Relaxed structures: OsZr on amorphous HfO2

The learned potential PET-MAD made the oxide and the electrode by melting and quenching. DFT then relaxed the atoms toward forces of 0.1 eV/Å.

A periodic stack of oxide and electrode (Hf42O84Os33Zr32), relaxed in r2SCAN:
191
Lattice="10.5 0 0 0 10.5 0 0 0 26.2154" pbc="T T T"
O 8.696 3.159 0.029
Hf 5.228 0.266 0.201
Hf 3.708 5.892 0.235
O 6.795 9.344 0.725
Hf 6.686 7.159 0.864
O 0.999 2.368 1.032
O 0.054 7.965 1.104
O 8.771 0.812 1.594
O 0.423 4.795 1.618
O 5.303 5.922 1.594
O 4.36 9.61 1.6
O 3.251 4.422 1.72
O 2.888 7.023 1.82
O 1.678 10.252 1.797
O 5.82 1.294 1.967
Hf 10.218 9.743 2.043
O 8.473 6.67 2.067
Hf 10.458 6.474 2.487
Hf 1.755 3.491 2.598
Hf 6.566 9.81 2.744
O 6.378 7.841 2.826
Hf 3.053 8.849 2.912
O 8.592 9.08 3.218
Hf 8.779 1.97 3.273
Hf 4.081 5.659 3.328
O 2.732 1.944 3.495
O 0.942 8.09 3.472
Hf 4.732 1.938 3.567
O 10.136 0.476 3.845
O 0.083 2.961 3.81
O 5.135 3.886 3.758
O 4.957 10.37 4.021
O 2.187 4.959 4.064
Hf 7.985 7.166 4.072
O 7.48 0.676 4.166
O 9.564 5.745 4.162
O 3.964 7.549 4.174
O 7.856 3.344 4.316
O 2.232 9.96 4.658
O 6.611 6.018 4.924
Hf 1.23 1.306 5.087
O 6.951 8.707 5.314
Hf 8.811 9.939 5.301
O 9.54 8.056 5.415
Hf 9.59 4.033 5.47
Hf 1.086 8.483 5.49
O 5.263 2.026 5.584
O 4.302 5.401 5.58
Hf 6.122 4.118 5.76
Hf 5.831 10.485 5.915
O 2.383 2.774 6.065
Hf 5.307 7.208 6.087
O 10.141 2.133 6.165
Hf 2.398 4.837 6.187
O 0.19 10.223 6.196
O 1.973 6.985 6.431
O 8.014 4.348 6.628
O 0.422 4.982 6.557
O 4.591 9.052 6.58
O 7.718 0.299 6.824
Zr 3.859 2.06 7.556
Zr 10.242 0.835 8.082
Zr 0.677 6.67 8.206
Zr 6.865 1.385 8.619
Zr 7.927 4.733 8.64
Os 5.755 6.353 8.589
Zr 4.333 9.545 8.641
Os 5.427 3.678 8.864
Zr 7.524 8.375 9.036
Os 10.101 8.901 9.412
Os 1.938 10.158 9.391
Os 0.574 4.53 9.716
Zr 3.301 5.284 9.699
Os 9.374 2.632 9.772
Os 4.21 1.44 10.138
Os 1.945 7.679 10.341
Os 8.537 0.335 10.417
Os 5.066 7.741 10.491
Zr 1.612 1.897 10.576
Os 6.678 2.939 11.015
Zr 9.774 6.77 11.025
Zr 6.028 0.116 11.418
Os 8.821 4.256 11.562
Zr 6.545 5.807 11.586
Os 7.746 8.476 11.649
Zr 0.113 9.736 11.947
Zr 3.141 9.504 12.026
Os 3.602 6.436 12.186
Zr 4.335 3.301 12.317
Zr 1.174 4.35 12.299
Zr 9.301 1.905 12.769
Os 1.345 7.165 12.97
Os 5.453 8.44 13.188
Os 1.45 1.303 13.354
Os 9.489 5.561 13.538
Os 9.472 8.267 13.722
Os 5.223 5.454 13.926
Zr 7.101 3.717 14.072
Zr 7.505 10.186 14.262
Os 2.649 5.114 14.382
Zr 4.17 0.515 14.564
Os 1.512 9.11 14.612
Os 10.418 3.516 14.683
Zr 7.342 7.02 14.701
Zr 3.758 7.548 15.067
Os 2.259 2.746 15.213
Os 4.616 3.345 15.537
Zr 0.066 0.514 15.556
Os 8.32 2.068 15.687
Zr 0.594 6.357 15.701
Os 5.977 9.024 16.136
Os 8.607 5.001 16.186
Os 9.399 8.413 16.312
Os 3.087 9.743 16.549
Os 5.583 5.997 16.644
Os 5.493 0.933 17.002
Zr 3.322 4.942 17.306
Zr 8.06 10.386 17.323
Zr 10.32 3.358 17.367
Zr 2.949 1.679 17.621
Zr 6.443 3.42 17.58
Zr 7.76 6.867 17.93
Zr 1.077 8.816 17.9
Os 10.378 5.927 18.216
Zr 4.76 8.26 18.311
O 8.308 0.397 19.396
O 10.357 2.617 19.378
Hf 10.227 0.678 19.723
Hf 6.242 0.79 19.728
O 6.431 2.988 19.699
O 2.405 2.258 19.915
O 5.858 9.326 19.867
Hf 4.316 3.183 19.968
Hf 1.127 4.183 20.021
O 3.067 4.846 19.983
O 7.417 6.888 20.004
O 1.259 9.655 20.018
O 4.587 7.189 20.196
O 0.663 6.37 20.267
O 4.49 1.219 20.87
Hf 9.183 6.308 20.857
O 9.579 8.496 21.175
O 8.743 4.356 21.329
Hf 6.229 7.931 21.274
O 5.319 4.454 21.367
Hf 2.606 0.755 21.523
O 7.046 1.457 21.592
Hf 3.925 5.91 21.586
Hf 1.086 8.281 21.628
O 0.38 1.071 21.672
Hf 7.039 3.475 21.829
O 0.94 3.929 22.062
O 2.257 6.784 22.306
O 2.821 9.407 22.329
O 6.936 9.48 22.383
O 7.813 7.029 22.562
O 10.264 6.468 22.76
O 4.907 7.351 22.776
Hf 10.228 2.516 22.972
O 3.324 4.635 23.14
Hf 8.81 8.798 23.063
O 2.658 1.772 23.172
Hf 6.672 0.731 23.437
O 0.372 8.946 23.44
O 8.289 2.325 23.526
O 5.587 2.597 23.625
O 7.199 4.662 23.56
Hf 1.393 5.387 23.601
O 10.012 4.242 24.078
Hf 8.715 5.948 24.163
Hf 3.839 8.425 24.165
O 8.395 10.431 24.209
Hf 3.697 3.058 24.326
O 5.106 10.047 24.45
O 0.223 1.84 24.859
O 2.445 6.911 24.928
O 8.956 7.864 24.864
Hf 6.787 3.701 25.218
O 2.051 4.104 25.24
O 2.312 9.433 25.308
O 0.133 6.029 25.398
Hf 0.561 8.1 25.355
O 6.769 1.47 25.587
O 4.889 4.264 25.616
O 4.936 7.402 25.692
Hf 8.862 1.139 25.757
O 3.59 1.493 25.924
O 7.481 5.635 25.854
Hf 0.145 3.885 26.034
Hf 1.725 0.676 26.177
O 10.328 10.156 26.178

A periodic stack of oxide and electrode (Hf42O84Os33Zr32), relaxed in r2SCAN:
191
Lattice="10.5 0 0 0 10.5 0 0 0 25.5315" pbc="T T T"
O 6.571 8.789 0.145
O 9.256 8.012 0.159
O 0.413 0.567 0.282
O 7.203 2.305 0.422
Hf 5.249 3.101 0.386
Hf 6.749 0.265 0.545
O 4.793 1.058 0.548
O 3.713 8.863 0.788
Hf 2.289 7.314 0.878
O 0.935 5.711 1.065
O 9.896 3.293 1.734
Hf 5.349 8.019 1.726
O 8.392 10.424 1.7
O 2.37 0.828 1.841
O 3.923 6.47 1.757
O 7.112 6.863 1.768
O 3.822 3.034 1.906
O 6.021 4.274 1.896
Hf 0.37 1.461 2.112
Hf 9.64 8.676 2.07
Hf 7.786 3.116 2.31
O 1.19 8.309 2.253
O 5.882 9.929 2.301
Hf 4.282 0.897 2.74
Hf 4.161 4.741 2.809
O 9.573 6.782 2.804
Hf 10.486 4.964 2.881
O 6.322 1.76 2.966
O 0.094 10.281 3.18
O 8.4 4.718 3.312
O 3.638 9.566 3.413
O 8.866 1.8 3.501
O 2.135 4.788 3.61
Hf 7.465 0.152 3.713
O 5.737 7.404 3.716
O 8.279 8.713 3.713
O 1.002 2.408 3.872
Hf 7.686 6.636 3.878
Hf 1.712 9.225 4.143
O 2.888 7.447 4.366
O 3.748 1.575 4.56
O 4.571 4.221 4.587
O 10.469 5.251 4.956
Hf 4.571 8.448 5.024
O 5.847 10.159 5.013
Hf 2.611 3.135 5.112
O 0.47 7.924 5.143
Hf 10.12 1.597 5.21
O 8.542 0.266 5.427
O 6.918 5.242 5.379
Hf 1.734 6.18 5.412
O 0.679 10.354 5.637
O 8.309 7.23 5.958
Hf 9.412 9.027 5.951
O 3.238 9.775 6.014
O 9.462 3.145 6.198
O 2.853 4.737 6.3
Hf 8.698 5.002 6.437
O 4.838 7.002 6.391
Hf 4.781 0.708 6.459
O 1.427 2.171 6.534
Hf 5.199 4.967 6.464
O 4.803 2.734 6.747
O 2.236 7.221 7.05
Zr 1.761 0.131 7.534
Zr 0.04 3.015 8.125
Zr 7.617 7.466 8.129
Zr 0.596 7.575 8.198
Zr 3.877 7.604 8.343
Os 9.242 9.598 8.541
Os 6.676 10.331 8.549
Zr 5.47 2.785 8.71
Os 7.703 4.332 8.8
Os 8.167 1.813 9.07
Os 4.343 10.368 9.184
Os 5.643 5.822 9.332
Os 9.893 5.503 9.432
Os 3.588 4.577 9.918
Os 1.939 9.359 9.912
Os 1.738 6.451 10.133
Zr 10.46 0.853 10.258
Zr 2.953 1.743 10.319
Os 1.108 3.854 10.422
Zr 6.355 8.428 10.749
Zr 9.627 8.196 10.876
Os 7.854 6.093 11.006
Zr 6.565 0.995 11.201
Zr 8.91 3.409 11.251
Zr 4.003 6.833 11.594
Zr 5.864 4.194 11.71
Os 4.083 9.811 11.719
Os 1.601 7.988 12.143
Os 3.017 4.045 12.305
Os 1.399 0.013 12.416
Zr 0.553 5.517 12.537
Os 0.904 2.434 12.594
Os 8.045 8.438 13.023
Zr 9.13 0.557 13.243
Os 5.873 6.78 13.28
Zr 3.888 1.664 13.433
Os 7.104 2.445 13.506
Zr 8.118 5.506 13.772
Zr 6.023 9.831 13.876
Os 3.042 6.233 14.1
Os 9.531 3.263 14.17
Zr 10.417 8.288 14.169
Zr 3.019 8.93 14.204
Zr 5.139 4.477 14.725
Zr 1.782 3.974 14.835
Zr 1.227 0.895 15.329
Os 5.856 1.72 15.612
Os 7.426 7.42 15.635
Os 4.878 7.611 15.72
Os 8.72 9.672 15.656
Os 1.369 6.616 16.024
Os 3.923 10.407 16.115
Os 9.996 5.046 16.224
Zr 8.421 2.029 16.327
Os 3.303 2.498 16.274
Os 7.371 4.535 16.439
Os 3.613 5.489 16.648
Os 1.197 9.002 16.56
Zr 6.433 9.675 16.938
Zr 9.443 7.319 17.681
Zr 5.194 3.429 17.82
Zr 5.988 6.438 17.927
Zr 3.327 8.325 17.888
Zr 10.066 10.418 17.893
Zr 1.577 4.21 17.974
Hf 2.888 1.063 18.504
O 9.116 1.949 18.534
Hf 8.366 4.306 18.778
O 6.436 9.765 19.042
O 4.686 1.793 19.234
O 1.58 2.431 19.205
Hf 7.353 1.127 19.381
O 7.513 6.13 19.527
O 4.714 7.518 19.607
O 3.31 9.782 19.565
O 6.961 3.069 19.724
O 4.909 4.566 19.716
O 10.086 6.942 19.728
O 0.524 0.111 19.8
O 1.961 5.084 19.912
O 10.012 4.011 20.115
Hf 10.48 2.018 20.358
Hf 5.095 9.559 20.408
Hf 3.672 5.94 20.509
Hf 0.292 8.74 20.545
O 8.688 1.069 20.965
Hf 5.122 2.895 20.99
Hf 0.38 5.606 21.139
O 1.801 7.362 21.096
O 6.128 0.753 21.155
Hf 7.624 6.97 21.405
O 9.077 8.456 21.614
O 3.597 1.887 21.728
O 6.144 8.501 21.779
O 3.942 4.394 22.016
O 8.894 5.465 21.986
O 0.782 2.058 22.168
O 6.365 5.657 22.381
O 3.98 6.963 22.386
O 0.825 9.338 22.504
O 6.473 2.884 22.594
Hf 7.575 1.138 22.675
O 1.359 4.68 22.663
Hf 2.565 2.962 22.977
Hf 2.257 7.913 23.115
Hf 7.797 4.331 23.294
O 0.296 6.889 23.292
O 8.861 2.609 23.422
O 7.766 7.694 23.585
O 9.094 0.075 23.728
Hf 4.676 5.466 23.669
Hf 9.678 8.61 23.668
Hf 5.614 8.716 23.739
O 3.709 9.32 23.66
O 6.394 0.113 23.979
Hf 0.083 1.548 24.027
O 2.25 1.263 24.118
O 3.913 3.707 24.508
Hf 0.57 5.252 24.604
O 2.587 6.32 24.561
O 0.774 3.304 24.696
O 6.386 4.701 24.775
O 8.97 5.286 24.79
O 5.398 6.986 24.849
O 1.454 8.699 25.001
Hf 7.554 6.709 25.375
Hf 2.541 10.405 25.499

A periodic stack of oxide and electrode (Hf42O84Os33Zr32), relaxed in r2SCAN:
191
Lattice="10.5 0 0 0 10.5 0 0 0 25.6034" pbc="T T T"
Hf 3.442 0.068 0.195
Hf 3.122 7.349 0.21
O 1.373 0.716 0.312
O 5.841 0.808 0.348
Hf 1.008 4.645 0.433
Hf 6.437 9.373 0.511
O 7.146 4.819 0.621
O 9.57 5.742 0.744
Hf 10.37 7.655 1.056
O 7.073 7.558 1.158
O 8.038 2.194 1.273
O 10.278 3.32 1.356
O 2.571 9.002 1.365
Hf 10.231 1.249 1.494
O 4.639 2.975 1.465
O 1.54 6.45 1.504
O 9.952 9.622 1.657
O 4.223 6.603 1.786
Hf 8.432 4.199 1.978
O 3.596 0.741 2.055
O 2.27 4.141 2.095
O 5.127 9.121 2.243
Hf 6.186 1.656 2.279
O 7.274 10.355 2.4
O 1.244 1.471 2.791
Hf 5.948 7.428 2.877
Hf 3.067 2.5 3.016
O 9.618 7.543 3.076
O 7.104 5.672 3.175
Hf 2.87 5.833 3.184
Hf 3.331 9.443 3.186
O 6.988 3.221 3.347
Hf 8.862 9.485 3.386
O 9.48 0.963 3.534
O 9.716 4.941 3.481
O 2.247 7.812 3.81
O 4.942 1.667 3.893
O 3.894 4.113 4.112
O 4.727 6.488 4.197
O 7.413 8.165 4.163
Hf 8.506 6.394 4.498
O 2.675 0.281 4.591
Hf 5.848 4.645 4.551
Hf 0.672 0.962 4.705
O 1.615 2.925 4.79
O 4.678 9.078 4.899
O 0.093 9.434 4.883
O 1.732 5.604 4.992
Hf 10.494 4.239 5.232
Hf 4.732 0.542 5.499
O 8.479 4.27 5.509
Hf 1.117 7.685 5.497
O 6.811 0.553 5.66
O 6.773 6.188 5.914
O 9.953 6.516 5.915
O 9.943 2.166 5.973
Hf 7.765 2.361 6.064
O 6.014 3.395 6.058
Hf 4.861 7.419 6.22
Hf 2.905 3.96 6.315
O 3.602 2.021 6.388
O 4.38 5.37 6.365
O 2.785 7.861 6.627
O 0.886 4.167 7.111
Zr 6.858 10.166 7.681
Zr 5.837 4.652 7.816
Zr 8.179 6.782 8.115
Zr 10.228 2.342 8.16
Zr 3.855 1.497 8.382
Os 7.272 2.155 8.594
Zr 2.915 8.709 8.576
Os 5.637 7.961 8.751
Os 9.334 10.128 8.812
Zr 0.853 5.368 8.864
Os 3.419 4.059 9.106
Os 10.475 7.996 9.139
Os 1.274 0.421 9.233
Os 8.226 4.278 9.433
Os 4.121 6.2 9.951
Os 5.404 0.199 10.14
Os 1.872 2.602 10.291
Os 6.686 6.108 10.489
Zr 5.535 3.11 10.682
Os 1.919 7.473 10.714
Zr 7.564 8.878 10.662
Zr 8.504 1.439 10.786
Os 10.256 3.808 10.848
Os 3.143 0.468 11.193
Zr 9.446 6.487 11.211
Zr 0.254 9.508 11.456
Zr 4.485 8.215 11.609
Zr 2.267 5.078 11.781
Os 7.868 4.152 12.01
Os 3.586 2.755 12.435
Zr 5.898 0.654 12.751
Zr 0.676 2.09 12.838
Os 8.589 0.078 12.936
Zr 5.295 5.326 12.907
Os 2.508 9.435 13.078
Os 6.448 7.992 13.314
Os 8.993 8.094 13.285
Os 10.372 4.458 13.5
Zr 0.993 7.076 13.705
Zr 8.238 2.438 14.316
Zr 8.039 5.771 14.291
Os 3.611 6.862 14.346
Zr 3.049 1.233 14.502
Os 5.536 2.863 14.493
Os 4.723 9.248 14.501
Zr 2.547 4.378 14.634
Zr 0.232 10.032 14.708
Os 0.831 2.404 15.547
Zr 7.593 9.618 15.467
Os 5.343 0.785 15.767
Os 2.236 8.801 15.829
Os 9.923 7.116 15.904
Os 6.718 4.388 16.226
Os 9.394 0.97 16.418
Os 4.726 5.852 16.407
Zr 9.643 4.378 16.584
Zr 1.895 6.454 16.951
Zr 3.987 3.506 17.192
Zr 4.548 8.482 17.189
Zr 7.527 6.856 17.34
Zr 2.103 0.463 17.367
Zr 7.166 1.986 17.471
Zr 9.968 9.079 17.727
Os 7.157 9.481 17.993
Os 4.73 0.869 18.111
O 9.746 4.059 18.652
O 1.217 10.034 18.995
O 1.795 6.192 19.112
O 3.879 4.191 19.298
O 7.829 6.329 19.343
O 1.521 2.462 19.377
O 3.824 8.096 19.442
O 7.266 2.486 19.549
Hf 4.704 6.073 19.721
O 10.084 8.202 19.697
Hf 1.04 4.38 19.75
Hf 8.147 4.399 19.892
Hf 5.109 2.679 19.971
Hf 1.603 8.108 19.989
Hf 5.159 9.575 20.127
Hf 8.053 8.161 20.214
O 3.869 0.915 20.379
Hf 1.228 0.928 20.551
O 6.064 4.696 20.637
O 7.186 10.03 20.696
O 9.826 5.088 20.912
O 9.827 1.117 20.965
O 6.05 7.622 20.981
Hf 7.914 1.377 21.252
O 1.998 9.567 21.364
O 1.77 4.398 21.546
O 3.918 6.326 21.547
O 7.99 3.355 21.79
O 5.618 2.096 21.89
O 1.144 7.165 21.896
O 8.877 7.856 22.154
O 4.781 9.64 22.249
O 1.987 1.672 22.298
Hf 3.919 0.937 22.517
Hf 9.913 6.059 22.621
Hf 6.348 4.21 22.77
Hf 2.686 5.399 22.945
Hf 5.19 7.699 22.871
O 7.787 0.657 23.118
O 4.217 4.067 23.119
Hf 1.553 8.718 23.233
O 8.249 5.305 23.431
O 0.015 10.033 23.461
O 3.263 7.431 23.652
Hf 8.625 9.289 23.651
O 5.882 6 23.814
O 2.634 10.264 23.872
O 0.732 5.381 23.974
Hf 1.005 1.444 24.123
O 6.771 8.386 24.107
O 3.984 1.629 24.448
O 6.294 3.102 24.425
O 9.694 1.917 24.772
Hf 7.655 1.663 24.919
O 1.958 3.129 24.945
O 9.205 7.736 24.879
Hf 7.602 6.335 25.1
O 1.239 7.974 25.096
Hf 4.152 3.5 25.155
O 3.097 5.323 25.191
O 4.547 8.887 25.302
O 8.157 10.222 25.424

A periodic stack of oxide and electrode (Hf42O84Os33Zr32), relaxed in r2SCAN:
191
Lattice="10.5 0 0 0 10.5 0 0 0 25.8373" pbc="T T T"
O 8.875 8.407 0.016
Hf 5.441 4.464 0.103
O 4.725 0.42 0.234
Hf 3.365 7.147 0.312
Hf 3.268 1.879 0.527
Hf 7.256 7.168 0.537
O 1.238 1.548 0.571
O 9.11 6.091 0.943
O 9.024 2.959 0.984
O 7.074 10.224 1.027
O 1.628 6.446 1.209
O 5.337 7.708 1.29
O 3.103 8.924 1.354
O 0.506 9.467 1.444
Hf 7.149 1.861 1.536
O 4.059 5.441 1.473
O 5.171 2.817 1.591
O 6.719 5.363 1.643
Hf 9.023 9.472 1.883
Hf 5.026 9.73 1.886
O 2.688 3.202 2.144
Hf 8.86 4.606 2.22
O 3.379 0.763 2.448
O 7.795 7.942 2.475
Hf 2.311 5.152 2.582
O 8.63 0.721 2.706
O 0.34 4.406 2.846
Hf 1.888 9.909 2.829
O 7.523 3.2 2.937
O 5.852 0.891 3.101
Hf 5.454 5.769 3.231
Hf 4.268 2.443 3.502
O 0.846 0.868 3.789
O 3.533 6.263 3.791
O 4.622 9.221 3.847
O 9.751 8.957 3.879
O 8.344 5.47 4.048
Hf 0.796 2.841 4.081
O 5.519 4.021 4.241
O 2.045 8.601 4.252
O 2.747 3.649 4.483
Hf 8.037 7.582 4.471
O 9.364 2.529 4.584
O 6.072 7.035 4.572
Hf 9.01 0.47 4.682
Hf 7.52 3.411 4.98
O 7.519 9.498 4.973
Hf 5.747 10.482 5.103
O 4.295 1.443 5.347
Hf 3.781 7.815 5.306
O 7.236 1.488 5.395
O 1.197 6.367 5.584
O 0.618 3.81 5.789
Hf 0.59 8.43 5.773
O 10.281 10.376 6.137
Hf 2.467 4.755 6.239
O 9.276 7.368 6.151
Hf 10.047 5.409 6.443
O 5.083 9 6.363
O 3.984 6.096 6.515
O 8.28 4.319 6.59
O 2.436 8.54 6.674
Zr 3.913 1.54 7.548
Zr 10.284 0.417 8.138
Zr 5.755 8.669 8.333
Zr 4.601 5.33 8.485
Os 2.397 3.457 8.559
Zr 8.402 4.304 8.732
Zr 2.131 8.796 8.721
Zr 9.365 7.616 8.753
Os 0.43 5.206 8.951
Os 6.072 1.101 9.127
Os 8.038 9.916 9.361
Os 6.76 6.476 9.509
Os 2.016 0.894 9.568
Os 6.312 3.504 9.887
Os 8.472 1.879 10.02
Os 0.313 2.732 10.062
Os 4.58 10.118 10.217
Os 3.868 7.381 10.264
Zr 4.071 2.465 10.637
Os 2.664 5.01 10.564
Os 1.137 7.107 10.607
Zr 10.032 9.907 11.032
Os 8.96 6.157 11.283
Zr 7.275 8.252 11.4
Zr 5.387 5.555 11.695
Os 7.943 3.916 11.774
Zr 2.303 9.484 11.796
Zr 6.678 0.863 12.084
Zr 0.478 4.545 12.128
Os 1.762 1.952 12.184
Os 9.762 1.821 12.368
Os 4.705 8.696 12.383
Os 2.896 6.633 12.664
Os 3.272 3.855 12.965
Zr 0.083 7.459 13.218
Os 5.631 3.158 13.399
Os 0.985 0.145 13.807
Zr 3.956 0.755 13.829
Zr 7.675 5.973 13.794
Os 8.167 2.632 13.961
Zr 8.793 10.168 14.071
Os 1.639 5.614 14.727
Zr 5.914 8.565 14.777
Zr 2.578 8.362 14.901
Zr 4.5 5.319 15.04
Os 6.514 0.988 15.137
Zr 1.925 2.904 15.097
Zr 9.782 4.53 15.316
Zr 6.933 3.63 15.973
Os 2.06 0.295 16.232
Os 4.41 2.403 16.342
Os 6.828 6.355 16.323
Os 10.187 9.855 16.295
Zr 9.512 7.251 16.366
Zr 9.293 1.719 16.549
Os 7.65 9.414 16.524
Os 4.515 10.038 16.53
Os 3.882 6.908 17.077
Zr 1.499 5.253 17.492
Os 9.266 5.014 17.772
Zr 6.285 0.942 17.936
Zr 5.378 4.401 18.147
Zr 2.454 8.837 18.08
Zr 2.725 1.88 18.211
Zr 5.932 8.144 18.209
O 8.71 1.425 18.626
Hf 10.356 0.123 18.981
O 0.65 8.837 19.254
O 7.147 4.684 19.477
O 6.046 2.418 19.558
Hf 8.073 2.924 19.763
O 1.69 5.758 19.79
O 3.701 1.147 19.946
Hf 3.759 6.449 19.877
Hf 10.434 7.074 19.926
O 6.133 9.842 19.917
O 4.321 4.495 20.04
O 5.774 6.948 20.048
O 3.339 8.494 20.006
O 8.459 7.735 20.201
Hf 0.935 3.973 20.502
O 9.016 10.285 20.559
Hf 7.523 6.017 20.882
Hf 4.29 9.966 20.897
Hf 4.607 2.768 21.005
O 9.728 2.971 21.046
O 9.578 5.517 21.001
O 0.83 1.002 21.084
Hf 7.47 9.125 21.316
O 2.641 3.087 21.6
O 0.802 7.621 21.641
O 7.492 1.839 21.655
Hf 9.495 1.069 22.052
O 3.715 6.544 22.256
O 4.277 1.113 22.444
O 7.639 4.561 22.426
O 1.098 4.816 22.39
O 7.068 7.296 22.368
O 5.478 9.2 22.419
O 2.79 9.665 22.445
Hf 2.111 1.27 22.651
O 5.118 3.636 22.792
O 8.465 9.91 22.946
Hf 9.643 4.763 23.001
Hf 2.151 7.767 22.959
Hf 6.91 2.797 23.368
Hf 2.871 4.461 23.542
O 0.333 0.661 23.626
Hf 5.478 7.121 23.583
O 9.053 2.662 23.667
O 9.518 6.55 23.746
O 1.644 2.834 23.966
O 6.45 0.815 24.094
Hf 4.621 10.261 24.064
O 1.982 6.15 24.452
O 3.897 8.291 24.463
O 2.738 0.493 24.667
O 4.333 5.747 24.71
O 1.069 8.386 24.692
O 6.413 8.529 24.822
Hf 7.815 9.98 24.812
O 6.681 5.921 24.919
O 10.427 4.542 25.032
O 3.783 3.401 25.199
Hf 10.305 2.573 25.297
O 6.778 3.041 25.435
Hf 0.044 6.605 25.386
Hf 0.874 10.234 25.367
O 9.4 0.47 25.706

A periodic stack of oxide and electrode (Hf42O84Os33Zr32), relaxed in r2SCAN:
191
Lattice="10.5 0 0 0 10.5 0 0 0 26.638" pbc="T T T"
Hf 8.033 0.698 0.309
O 10.181 1.846 0.44
Hf 1.626 1.116 0.509
Hf 0.355 8.247 0.493
Hf 4.996 9.967 0.675
O 9.042 9.349 0.994
O 6.154 1.2 1.12
O 7.271 7.066 1.148
O 1.269 9.838 1.19
O 6.591 4.081 1.386
O 10.123 4.295 1.354
O 2.416 4.955 1.436
Hf 8.231 5.325 1.719
O 9.82 6.865 1.836
O 1.774 7.452 1.751
O 8.409 1.46 2.216
O 3.901 9.443 2.253
O 6.375 9.247 2.442
O 1.529 1.77 2.461
Hf 0.954 5.676 2.537
Hf 10.119 2.61 2.62
Hf 8.125 8.322 2.594
Hf 6.75 2.517 2.758
O 8.427 3.817 3.209
Hf 2.284 8.633 3.291
O 7.75 6.411 3.5
O 0.554 4.11 3.736
Hf 5.187 9.7 4.041
O 0.88 9.833 4.074
O 6.19 1.04 4.159
O 1.304 6.913 4.2
O 3.544 0.256 4.428
O 8.459 9.076 4.389
Hf 1.872 1.165 4.516
O 10.169 1.767 4.545
O 6.313 3.639 4.473
O 3.786 8.052 4.548
Hf 7.726 5.055 4.989
O 2.074 2.873 5.52
O 9.671 5.482 5.473
Hf 9.837 10.418 5.58
Hf 0.055 3.621 5.823
O 5.804 8.813 5.78
Hf 6.779 2.039 5.937
O 8.387 3.31 6.063
Hf 0.61 6.825 6.101
O 7.853 0.23 6.27
Hf 7.725 8.384 6.304
O 9.894 8.443 6.26
O 1.115 0.485 6.371
O 7.238 6.397 6.423
O 5.009 2.711 6.522
Hf 4.221 7.559 6.561
Hf 3.359 3.762 6.836
O 1.384 5 6.767
O 2.241 7.699 6.893
O 4.197 5.61 7.119
Os 9.164 3.006 8.15
O 4.167 8.783 8.168
Zr 0.713 1.243 8.301
Zr 7.949 0.413 8.436
Os 9.589 8.572 8.382
Os 5.606 2.284 8.501
Zr 7.91 6.233 8.66
Zr 0.997 4.685 8.874
Zr 1.968 8.323 8.992
Os 2.824 2.656 9.147
Zr 4.484 0.079 9.236
Zr 4.456 5.301 9.434
Os 5.723 7.628 9.353
Os 6.968 3.285 10.246
Os 9.271 4.551 10.329
Os 10.222 10.013 10.386
Os 9.135 1.768 10.481
Os 10.031 6.998 10.517
Os 2.213 6.392 10.69
Os 2.325 0.092 10.895
Os 6.517 0.751 10.926
Zr 7.773 8.639 10.895
Zr 1.065 2.573 11.289
Zr 4.269 2.573 11.348
Zr 4.459 7.77 11.623
Zr 6.839 5.49 11.773
Zr 1.289 8.547 12.243
Os 4.451 10.386 12.231
Os 0.612 5.002 12.275
Os 3.326 4.822 12.389
Os 8.777 3.751 12.676
Zr 9.517 0.528 12.904
Zr 6.55 2.353 13.113
Zr 9.372 6.773 13.284
Os 6.879 10.072 13.346
Os 6.809 7.678 13.522
Zr 2.506 0.746 13.79
Os 4.911 6.05 13.81
Os 1.942 3.262 14.03
Os 4.482 3.454 14.447
Zr 1.753 6.07 14.583
Os 10.08 4.235 14.773
Zr 3.842 8.393 14.779
Os 8.355 1.857 14.947
Os 0.828 8.854 14.893
Zr 7.232 4.713 15.149
Zr 8.691 9.338 15.278
Zr 5.349 0.684 15.468
Zr 0.381 1.618 15.886
Os 6.457 7.255 16.111
Os 3.273 2.275 16.403
Zr 4.182 5.348 16.48
Os 2.676 10.264 16.453
Zr 9.89 6.213 16.784
Os 1.62 4.22 16.939
Os 5.956 3.149 17.015
Os 2.263 7.339 16.961
Os 8.946 3.661 17.18
Zr 7.956 1.109 17.43
Os 8.176 8.467 17.58
Zr 0.338 9.212 17.65
Zr 4.787 8.319 17.79
Zr 6.68 5.7 18.191
Zr 0.543 2.962 18.924
Hf 2.916 0.156 18.982
Zr 3.996 3.194 18.954
O 4.996 10.081 19.014
Zr 2.112 5.724 19.186
O 7.637 1.329 19.58
O 5.526 7.247 19.556
Hf 8.001 3.405 19.666
O 0.815 9.98 19.711
O 2.212 1.872 19.905
Hf 8.494 7.557 20.035
Hf 9.427 0.274 20.135
O 0.544 4.551 20.328
O 7.661 5.509 20.27
Hf 6.043 0.411 20.478
O 10.38 7.521 20.481
O 9.799 2.256 20.569
O 3.346 4.358 20.638
O 3.204 9.337 20.6
O 7.865 9.498 20.59
O 4.573 1.703 20.805
O 2.686 6.861 21.126
Hf 4.555 7.902 21.172
Hf 1.388 8.592 21.237
O 5.739 9.393 21.827
O 8.178 3.601 21.89
Hf 2.897 1.59 22.028
Hf 10.347 3.915 22.086
O 7.9 7.49 22.075
O 9.638 10.164 22.156
O 7.081 0.981 22.302
Hf 3.262 5.123 22.446
Hf 7.41 5.529 22.372
O 5.223 6.228 22.474
O 1.674 10.393 22.499
O 1.079 2.338 22.564
Hf 7.636 9.478 22.746
O 1.317 5.156 22.938
O 9.328 5.562 23.149
O 3.679 8.295 23.125
O 3.556 3.203 23.217
O 0.988 8.149 23.174
Hf 0.019 0.827 23.569
Hf 7.593 2.291 23.7
O 3.592 0.618 23.777
O 6.904 4.282 23.928
O 9.67 2.782 24.033
Hf 0.298 6.582 24.166
O 6.691 8.287 24.176
Hf 2.454 9.323 24.318
O 8.546 0.392 24.425
Hf 4.848 7.309 24.459
O 3.398 5.862 24.574
O 5.896 2.135 24.819
Hf 3.953 2.145 25.002
O 1.054 0.204 25.164
O 9.468 7.619 25.432
O 0.648 5.168 25.602
O 6.1 6.225 25.643
O 1.539 7.858 25.565
O 4.176 8.794 25.711
O 2.001 2.863 25.871
Hf 6.425 4.146 25.924
Hf 7.567 7.733 25.947
O 7.975 2.584 25.99
Hf 9.823 3.628 25.996
O 4.434 3.881 26.11
Hf 2.612 4.775 26.167
O 8.383 5.067 26.28
O 6.814 9.61 26.398
O 3.62 0.849 26.628
